Relaxed structures from a DFT study of F at the asymmetric 52.2° grain boundary (3 -4 0)/(2 -11 10) (Σ75) in CsCl-type NiAl

They can include metastable forms and reference structures, such as a clean host or a free molecule. Learned potentials proposed many of the starting structures, and made any amorphous part.

A form of the boundary (Al159F8Ni159), relaxed in r2SCAN:
326
Lattice="8.5913 0 0.0054 -2.8638 14.3188 -0.0096 1.8485 -5.9823 31.8143" pbc="T T T"
Al 0 0 0
Al 5.735 0 0.004
Al 0.012 14.302 -0.008
Ni -1.415 12.321 0.419
Ni 1.436 12.331 0.403
Ni 4.315 12.325 0.395
Al 0.018 10.317 0.593
Al 2.873 10.322 0.59
Al 5.751 10.319 0.597
Ni -1.418 8.296 0.807
Ni 1.434 8.294 0.822
Ni 4.302 8.309 0.82
Al -0.011 6.295 1.154
Al 2.853 6.292 1.159
Al 5.725 6.295 1.162
Ni 1.412 4.283 1.402
Ni 4.286 4.268 1.428
Ni 7.133 4.284 1.431
Al -0.036 2.274 1.625
Al 2.852 2.271 1.638
Al 5.715 2.259 1.638
Ni 1.395 0.298 1.992
Ni 4.317 0.267 2.026
Ni 7.168 0.267 2.081
Al 0.012 12.606 2.423
Al 2.878 12.613 2.396
Al 5.766 12.608 2.424
Ni -1.397 10.588 2.605
Ni 1.451 10.597 2.608
Ni 4.321 10.61 2.604
Al 0.009 8.575 2.814
Al 2.894 8.582 2.784
Al 5.727 8.581 2.786
Ni 4.299 6.582 3.148
Ni 1.375 6.584 3.175
Ni 7.174 6.566 3.191
Al -0.031 4.597 3.4
Al 2.844 4.577 3.4
Al 5.685 4.572 3.43
Ni 4.294 2.538 3.636
Ni 1.359 2.587 3.596
Ni 7.119 2.58 3.621
Al 2.779 0.573 3.931
Al -0.02 0.546 4.099
Al 5.802 0.522 4.128
Ni 4.358 12.824 4.45
Ni 1.452 12.921 4.479
Al 2.88 10.93 4.595
Al 5.849 10.862 4.624
Ni -1.347 12.906 4.583
Ni -1.486 8.8 4.68
Ni 1.536 8.835 4.687
Al 0.055 10.822 4.657
Ni 4.319 8.877 4.795
Al 2.851 6.837 5.066
Al 5.691 6.885 5.121
Ni 1.39 4.898 5.379
Ni 7.083 4.87 5.406
Al -0.039 6.891 5.43
Ni 4.254 4.909 5.468
Al -0.092 2.912 5.569
Al 2.766 2.926 5.572
Ni 4.131 0.922 5.736
Al 5.638 2.848 5.682
Ni 1.41 0.773 6.027
Ni 0.047 9.059 6.531
Ni 4.345 10.876 6.492
Ni 1.557 11.136 6.627
Al 5.761 12.866 6.603
Al 2.76 9.171 6.679
Ni -1.036 11.32 6.75
Ni 6.002 -1.087 6.753
Al 3.309 -1.008 6.77
Al 6.119 9.179 6.86
Al 7.71 0.88 7.226
F 5.601 7.28 7.161
Al 5.992 5.431 7.481
Ni 5.421 1.349 7.625
Ni 0.896 2.704 7.613
Ni 7.033 3.236 7.562
Ni -0.086 5.242 7.609
Al 2.999 1.632 7.72
Al 2.265 4.732 7.654
Ni 4.413 3.704 7.77
F 2.649 7.861 7.854
Al 0.781 7.422 8.13
Al -0.023 10.028 8.583
Ni 5.948 10.798 8.65
Al 3.567 11.324 8.642
Al 1.767 -1.67 8.921
Ni 1.272 12.091 8.886
Ni 8 -0.952 8.997
Al 5.681 -0.376 9.151
Al 0.959 0.985 9.337
F 4.164 6.826 9.301
F 6.491 7.578 9.325
Ni 3.343 0.182 9.444
Ni 7.157 1.659 9.502
Ni 2.445 3.08 9.631
Al 0.019 3.687 9.596
Al 4.776 2.288 9.673
Ni 6.236 4.244 9.713
Al 3.924 5.077 9.821
Ni 1.371 5.739 9.925
Al -1.004 6.281 9.964
Al 2.924 7.745 10.258
Ni 0.52 8.337 10.423
Al 6.536 9.059 10.368
Ni 4.23 9.843 10.631
Al 1.866 10.362 10.606
Ni -0.544 10.965 10.729
Ni 6.181 -1.961 10.944
Al 5.69 11.748 10.851
Al 3.782 -1.373 11.142
Ni 1.424 -0.611 11.155
Al 7.62 0.053 11.252
Ni 5.224 0.634 11.389
Al 2.835 1.42 11.466
Ni 0.438 2.089 11.489
Al 6.646 2.725 11.638
Ni 4.233 3.474 11.715
Al 1.859 4.098 11.772
Ni -0.529 4.749 11.804
Al 5.711 5.426 11.931
Ni 3.288 6.055 12.107
Al 0.942 6.722 12.167
Ni 7.187 7.405 12.287
Al 4.78 8.06 12.328
Ni 2.413 8.74 12.434
Al -0.008 9.396 12.566
Ni 6.189 10.052 12.632
Al 3.809 10.76 12.793
Ni 1.432 11.371 12.885
Al 1.889 -2.257 12.955
Ni 8.108 -1.557 13.053
Al 5.707 -0.921 13.179
Ni 3.309 -0.217 13.265
Al 0.921 0.457 13.33
Ni 7.108 1.107 13.439
Al 4.736 1.792 13.527
Ni 2.343 2.469 13.628
Al -0.036 3.127 13.694
Ni 6.176 3.8 13.782
Al 3.799 4.453 13.912
Ni 1.431 5.116 13.986
Al 7.628 5.769 14.077
Ni 5.253 6.45 14.153
Al 2.856 7.117 14.274
Ni 0.461 7.764 14.371
Al 6.674 8.448 14.474
Ni 4.288 9.104 14.549
Al 1.899 9.77 14.666
Ni -0.494 10.451 14.765
Al 5.714 11.12 14.855
Ni 6.183 -2.525 14.97
Al 3.791 -1.849 15.057
Ni 1.404 -1.179 15.133
Al 7.611 -0.509 15.246
Ni 5.223 0.169 15.351
Al 2.827 0.831 15.443
Ni 0.446 1.502 15.516
Al 6.652 2.172 15.617
Ni 4.259 2.825 15.719
Al 1.88 3.495 15.822
Ni -0.498 4.16 15.905
Al 5.716 4.824 15.988
Ni 3.337 5.495 16.091
Al 0.944 6.147 16.193
Ni 7.15 6.817 16.294
Al 4.769 7.488 16.367
Ni 2.373 8.15 16.459
Al -0.015 8.828 16.564
Ni 6.192 9.498 16.677
Al 3.805 10.168 16.753
Ni 1.413 10.844 16.84
Al 1.882 -2.801 16.955
Ni 8.09 -2.132 17.045
Al 5.697 -1.451 17.144
Ni 3.308 -0.784 17.261
Al 0.922 -0.129 17.336
Ni 7.135 0.555 17.439
Al 4.74 1.203 17.536
Ni 2.343 1.87 17.657
Al -0.032 2.55 17.733
Ni 6.165 3.203 17.824
Al 3.797 3.866 17.898
Ni 1.42 4.519 18.028
Al 7.632 5.193 18.116
Ni 5.253 5.85 18.182
Al 2.86 6.527 18.283
Ni 0.488 7.212 18.371
Al 6.674 7.862 18.48
Ni 4.287 8.537 18.545
Al 1.889 9.24 18.631
Ni -0.512 9.876 18.757
Ni 6.164 -3.052 18.925
Al 5.707 10.576 18.855
Al 3.787 -2.441 19.017
Ni 1.407 -1.733 19.178
Al 7.604 -1.077 19.244
Ni 5.183 -0.421 19.376
Al 2.816 0.259 19.482
Ni 0.409 0.914 19.523
Al 6.654 1.597 19.643
Ni 4.307 2.264 19.702
Al 1.885 2.894 19.878
Ni 8.125 3.57 20.006
Al 5.737 4.221 20.038
Ni 3.363 4.845 20.095
Al 0.95 5.594 20.172
Ni 7.158 6.231 20.321
Al 4.761 6.899 20.344
Ni 2.372 7.685 20.421
Al -0.024 8.266 20.558
Ni 6.172 8.931 20.655
Al 3.814 9.692 20.668
Ni 1.415 10.281 20.866
Al 1.906 -3.429 20.959
Ni 8.14 -2.646 21.081
Al 5.73 -2.042 21.204
Ni 3.366 -1.524 21.179
Al 1.06 -0.74 21.442
Ni 7.076 -0.018 21.387
Al 4.672 0.574 21.552
Al 8.6 2.038 21.846
Ni 6.225 2.58 21.885
Al 3.672 3.242 21.989
Ni 1.36 4.075 22.097
Al 2.82 6.031 22.137
Al 7.577 4.632 22.214
Ni 5.151 5.239 22.178
Ni 0.439 6.661 22.307
Ni 4.253 8.137 22.366
F 1.105 0.741 22.485
F 3.432 1.493 22.509
Al 6.637 7.335 22.473
Al 1.915 8.695 22.659
Ni -0.404 9.271 22.813
Ni 6.324 -3.772 22.924
Al 5.829 9.989 22.889
Al 4.029 -3.005 23.168
Ni 1.648 -2.479 23.16
Al 7.619 -1.709 23.227
Al 6.815 0.897 23.68
F 4.947 0.459 23.956
Ni 3.183 4.616 24.04
Al 4.597 6.688 24.09
Ni 7.682 3.078 24.201
Al 5.331 3.587 24.156
Ni 0.563 5.084 24.247
Ni 6.7 5.615 24.197
Ni 2.175 6.97 24.185
Al 1.604 2.888 24.329
F 1.995 1.039 24.649
Al -0.114 7.439 24.584
Al 1.477 -0.86 24.95
Al 4.287 9.327 25.04
Ni 8.632 -3.001 25.06
Al 4.836 -0.851 25.131
Ni 1.594 9.406 25.057
Al 1.835 -4.547 25.207
Ni 6.039 -2.817 25.183
Ni 3.251 -2.557 25.318
Ni 7.549 -0.74 25.279
Ni 6.185 7.547 25.783
Al 1.958 5.471 26.128
Ni 3.465 7.398 26.073
Al 4.83 5.393 26.238
Al 7.688 5.408 26.241
Ni 3.342 3.41 26.342
Al 7.635 1.428 26.38
Ni 0.513 3.449 26.404
Ni 6.206 3.421 26.431
Al 1.905 1.434 26.689
Al 4.745 1.483 26.744
Ni 3.277 -0.558 27.015
Ni 6.06 -0.516 27.123
Ni 9.082 -0.481 27.13
Ni 8.943 -4.587 27.227
Al 4.716 -2.611 27.215
Al 1.747 -2.543 27.186
Al 7.541 -2.503 27.153
Ni 6.144 -4.602 27.331
Ni 3.238 -4.505 27.36
Al -0.976 7.773 27.706
Al 1.794 7.797 27.682
Al 4.817 7.747 27.879
Ni 0.477 5.739 28.189
Ni 6.237 5.733 28.214
Ni 3.302 5.782 28.174
Al 1.911 3.747 28.38
Al 4.752 3.742 28.41
Al 7.627 3.722 28.41
Ni 6.22 1.735 28.635
Ni 0.422 1.753 28.619
Ni 3.297 1.737 28.662
Al 1.869 -0.262 29.024
Al 4.702 -0.263 29.026
Al 7.587 -0.256 28.996
Ni 3.275 -2.291 29.206
Ni 6.145 -2.277 29.202
Ni 8.993 -2.269 29.205
Al 1.83 -4.289 29.386
Al 4.718 -4.294 29.414
Al 7.584 -4.287 29.387
Ni 0.428 8.052 29.729
Ni 6.201 8.021 29.818
Ni 3.279 8.052 29.784
Al 4.744 6.048 30.171
Al 7.632 6.046 30.185
Al 1.881 6.06 30.172
Ni 0.463 4.035 30.379
Ni 6.184 4.036 30.408
Ni 3.31 4.052 30.382
Al 1.871 2.024 30.648
Al 4.743 2.028 30.651
Al 7.607 2.024 30.656
Ni 3.294 0.01 30.99
Ni 6.162 0.025 30.988
Ni 9.014 0.023 31.003
Al 1.845 -2 31.213
Al 4.723 -2.003 31.22
Al 7.578 -1.998 31.217
Ni 3.281 -4.006 31.415
Ni 6.16 -4.011 31.407
Ni 9.011 -4.002 31.391

A form of the boundary (Al155F8Ni155), relaxed in r2SCAN:
318
Lattice="8.5913 0 0.0009 -2.8638 14.3188 0.0021 1.6561 -5.2492 31.022" pbc="T T T"
Al 0 0 0
Al 2.864 0.001 0
Al 5.73 0.005 -0.002
Ni 1.443 12.31 0.218
Ni 4.304 12.327 0.215
Ni -1.422 12.318 0.25
Al 0.005 10.313 0.481
Al 2.89 10.311 0.484
Al 5.738 10.314 0.487
Ni -1.435 8.287 0.802
Ni 1.438 8.282 0.824
Ni 4.318 8.299 0.832
Al 0 6.292 1.166
Al 2.851 6.297 1.161
Al 5.725 6.293 1.159
Ni 1.415 4.291 1.532
Ni 4.261 4.305 1.474
Ni 7.161 4.298 1.509
Al -0.018 2.282 1.775
Al 2.862 2.287 1.805
Al 5.698 2.296 1.814
Ni 1.422 0.294 2.095
Ni 4.304 0.296 2.069
Ni 7.16 0.316 2.111
Al 2.883 12.619 2.228
Al 0.007 12.627 2.261
Al 5.742 12.62 2.252
Ni 1.443 10.607 2.449
Ni -1.418 10.602 2.476
Ni 4.326 10.595 2.466
Al -0.006 8.603 2.747
Al 2.893 8.604 2.764
Al 5.746 8.594 2.798
Ni 4.305 6.596 3.14
Ni 1.407 6.628 3.169
Ni 7.165 6.561 3.163
Al 5.665 4.566 3.426
Al 0.017 4.594 3.526
Al 2.803 4.593 3.519
Ni 1.374 2.524 3.75
Ni 7.179 2.62 3.799
Ni 4.179 2.632 3.927
Al 2.867 0.623 4.147
Al 5.757 0.626 4.144
Al 8.549 0.587 4.21
Ni 1.488 12.946 4.236
Ni 4.316 12.837 4.251
Ni -1.428 12.942 4.327
Al 2.868 10.866 4.413
Al 0.058 10.895 4.452
Al 5.784 10.887 4.464
Ni 1.447 8.887 4.641
Ni -1.368 8.907 4.709
Ni 4.318 8.896 4.782
Al 5.734 6.95 5.107
Al 2.898 6.95 5.059
Al -0.044 6.91 5.156
Ni 7.007 4.86 5.336
Ni 4.289 5.022 5.359
Al 5.601 2.848 5.82
Al -0.045 2.906 5.884
Ni 1.409 0.77 6.183
Ni 4.398 0.773 6.167
Ni 4.256 10.958 6.336
Ni 1.528 11.194 6.335
Al 2.955 13.112 6.268
Al 0.127 13.183 6.285
F 1.514 3.967 6.376
Ni -1.274 11.206 6.357
Al 5.672 13.033 6.38
Ni 7.187 0.914 6.607
F 0.82 6.29 6.62
Al 2.937 2.62 6.711
Al 5.971 9.168 6.717
Al 2.56 9.03 6.804
Ni 4.098 7.003 7.173
Ni 6.937 3.572 7.511
Al 2.171 5.427 7.464
Al 6.257 5.858 7.45
Ni 4.39 4.356 7.569
F 0.887 8.784 7.619
F -1.075 7.091 7.93
Al -0.044 10.295 8.142
Ni 4.323 9.139 8.295
Ni 5.909 11.067 8.357
Al 3.488 11.543 8.439
Ni 1.222 12.473 8.436
Al 1.638 -1.331 8.525
Ni 3.055 0.72 8.507
Al 0.692 1.425 8.5
Al 5.526 0.158 8.558
Ni 7.839 -0.635 8.665
Al 4.725 2.654 9.064
Ni 7.053 1.946 9.188
Ni 2.353 3.407 9.172
Al -0.081 4.059 9.258
Ni 6.115 4.704 9.563
Al 3.772 5.411 9.571
Al -0.951 6.739 9.724
Ni 1.401 5.922 9.763
Ni 5.178 7.311 9.795
Al 2.745 8.018 9.776
Al 6.461 9.383 9.995
Ni 0.315 8.799 10.222
Al 1.724 10.763 10.286
Ni -0.658 11.349 10.298
Ni 4.114 10.179 10.374
Ni 5.974 -1.523 10.519
Al 5.543 12.126 10.485
Al 3.614 -0.861 10.556
Ni 1.266 -0.152 10.593
Al 7.496 0.394 10.886
Ni 5.13 1.073 10.918
Al 2.765 1.745 10.899
Ni 0.411 2.387 11.009
Al 6.604 3.047 11.267
Ni 4.221 3.705 11.332
Al 1.832 4.357 11.437
Ni -0.57 5.052 11.509
Al 5.629 5.774 11.639
Ni 3.223 6.424 11.718
Al 0.852 7.095 11.804
Ni 7.022 7.812 11.863
Al 4.636 8.428 11.959
Ni 2.259 9.133 12.059
Al -0.174 9.841 12.224
Ni 6.029 10.481 12.269
Al 3.635 11.184 12.425
Ni 1.248 11.853 12.438
Al 1.743 -1.82 12.493
Ni 7.958 -1.18 12.697
Al 5.581 -0.514 12.761
Ni 3.212 0.162 12.772
Al 0.835 0.808 12.901
Ni 7.048 1.449 13.098
Al 4.671 2.123 13.144
Ni 2.294 2.767 13.185
Al -0.094 3.444 13.309
Ni 6.118 4.135 13.42
Al 3.712 4.801 13.516
Ni 1.311 5.465 13.584
Al 7.514 6.161 13.694
Ni 5.124 6.836 13.782
Al 2.733 7.489 13.882
Ni 0.343 8.175 13.953
Al 6.536 8.846 14.079
Ni 4.137 9.494 14.169
Al 1.761 10.186 14.243
Ni -0.631 10.881 14.35
Al 5.587 11.501 14.474
Ni 6.057 -2.141 14.602
Al 3.68 -1.451 14.64
Ni 1.303 -0.807 14.724
Al 7.518 -0.154 14.886
Ni 5.136 0.521 14.98
Al 2.747 1.188 15.027
Ni 0.361 1.844 15.132
Al 6.566 2.532 15.255
Ni 4.178 3.201 15.327
Al 1.788 3.856 15.406
Ni -0.602 4.537 15.511
Al 5.599 5.219 15.617
Ni 3.208 5.874 15.695
Al 0.82 6.543 15.768
Ni 7.025 7.231 15.891
Al 4.64 7.887 15.996
Ni 2.251 8.554 16.043
Al -0.131 9.229 16.137
Ni 6.083 9.882 16.298
Al 3.707 10.526 16.383
Ni 1.33 11.216 16.421
Al 1.8 -2.426 16.549
Ni 8.018 -1.806 16.672
Al 5.625 -1.111 16.78
Ni 3.25 -0.419 16.853
Al 0.851 0.228 16.943
Ni 7.044 0.9 17.07
Al 4.654 1.586 17.141
Ni 2.263 2.239 17.241
Al -0.127 2.914 17.329
Ni 6.076 3.61 17.439
Al 3.675 4.274 17.507
Ni 1.269 4.94 17.603
Al 7.481 5.631 17.714
Ni 5.093 6.307 17.837
Al 2.716 6.952 17.879
Ni 0.338 7.626 17.925
Al 6.551 8.266 18.122
Ni 4.175 8.913 18.251
Al 1.806 9.589 18.262
Ni -0.571 10.255 18.326
Al 5.644 10.895 18.53
Ni 6.139 -2.778 18.585
Al 3.752 -2.11 18.598
Ni 1.358 -1.406 18.754
Al 7.56 -0.766 18.798
Ni 5.128 -0.058 18.964
Al 2.751 0.646 19.063
Ni 0.365 1.262 19.16
Al 6.535 1.979 19.219
Ni 4.164 2.651 19.305
Al 1.758 3.301 19.384
Ni 7.956 4.023 19.514
Al 5.555 4.718 19.586
Ni 3.166 5.37 19.69
Al 0.783 6.028 19.755
Ni 6.976 6.688 20.014
Al 4.622 7.33 20.124
Ni 2.257 8.002 20.104
Al -0.11 8.681 20.137
Ni 6.121 9.227 20.43
Al 1.844 -3.051 20.537
Al 3.773 9.936 20.467
Ni 1.413 10.598 20.504
Ni 3.273 -1.104 20.649
Ni 8.045 -2.275 20.725
Al 5.663 -1.688 20.736
Ni 7.072 0.276 20.801
Al 0.925 -0.309 21.028
Al 4.642 1.056 21.247
Ni 2.209 1.763 21.228
Al 8.338 2.336 21.299
Ni 5.986 3.152 21.259
Al 3.614 3.664 21.452
Ni 1.272 4.371 21.459
Al 7.468 5.015 21.765
Ni 0.334 7.129 21.835
Ni 5.034 5.668 21.851
Al 2.661 6.421 21.959
Ni -0.452 9.709 22.358
Al 6.695 7.65 22.523
Ni 4.332 8.355 22.515
Al 1.861 8.917 22.465
Al 5.749 10.405 22.498
Ni 6.165 -3.398 22.587
Al 3.898 -2.468 22.584
Ni 1.478 -1.992 22.665
Ni 3.064 -0.064 22.727
Al 7.431 -1.221 22.88
F 8.462 1.984 23.092
F 6.5 0.29 23.404
Ni 2.997 4.718 23.453
Ni 0.449 5.503 23.512
Al 1.13 3.217 23.572
Al 5.216 3.648 23.559
Ni 3.289 2.072 23.85
Al 4.827 0.045 24.219
Al 1.416 -0.093 24.306
Al 4.45 6.455 24.312
F 6.566 2.785 24.402
Ni 0.2 8.16 24.416
Al 1.715 -3.958 24.643
F 5.873 5.108 24.647
Al 7.26 -4.108 24.738
Ni 5.859 -2.119 24.687
Ni 8.661 -2.131 24.666
Ni 3.13 -1.883 24.687
Al 4.432 -4.037 24.755
Ni 5.978 8.305 24.84
Ni 2.989 8.302 24.855
Al 7.432 6.169 25.138
Al 1.785 6.227 25.202
Ni 3.098 4.053 25.664
Ni 0.379 4.215 25.687
Al 1.653 2.125 25.916
Al 7.431 2.165 25.867
Al 4.489 2.125 25.963
Ni 3.069 0.179 26.24
Ni 8.755 0.168 26.314
Ni 5.94 0.187 26.381
Al 1.603 -1.812 26.559
Al 4.519 -1.791 26.61
Al 7.329 -1.82 26.57
Ni 8.814 -3.867 26.696
Ni 5.899 -3.871 26.787
Ni 3.071 -3.762 26.772
Al -1.162 8.488 26.813
Al 1.63 8.449 26.879
Al 4.519 8.452 26.876
Ni 3.208 6.443 27.096
Ni 0.208 6.455 27.223
Ni 6.013 6.55 27.273
Al 4.584 4.482 27.503
Al 7.37 4.481 27.497
Al 1.721 4.509 27.597
Ni 5.98 2.446 27.854
Ni 0.221 2.514 27.86
Ni 3.082 2.479 27.883
Al 1.641 0.481 28.224
Al 4.494 0.471 28.259
Al 7.393 0.472 28.276
Ni 8.805 -1.527 28.547
Ni 3.061 -1.521 28.557
Ni 5.944 -1.532 28.574
Al 7.38 -3.552 28.762
Al 1.645 -3.545 28.77
Al 4.504 -3.544 28.795
Ni 0.226 8.759 28.912
Ni 5.965 8.781 28.927
Ni 3.083 8.778 28.953
Al 1.688 6.779 29.209
Al 4.525 6.788 29.218
Al 7.405 6.793 29.248
Ni 0.226 4.777 29.514
Ni 3.126 4.77 29.549
Ni 5.972 4.784 29.491
Al 1.662 2.782 29.864
Al 4.536 2.778 29.862
Al 7.387 2.783 29.857
Ni 3.068 0.776 30.191
Ni 5.949 0.792 30.199
Ni 8.822 0.788 30.221
Al 1.649 -1.239 30.535
Al 4.496 -1.236 30.539
Al 7.382 -1.238 30.542
Ni 3.083 -3.252 30.808
Ni 5.944 -3.235 30.804
Ni 8.809 -3.244 30.773
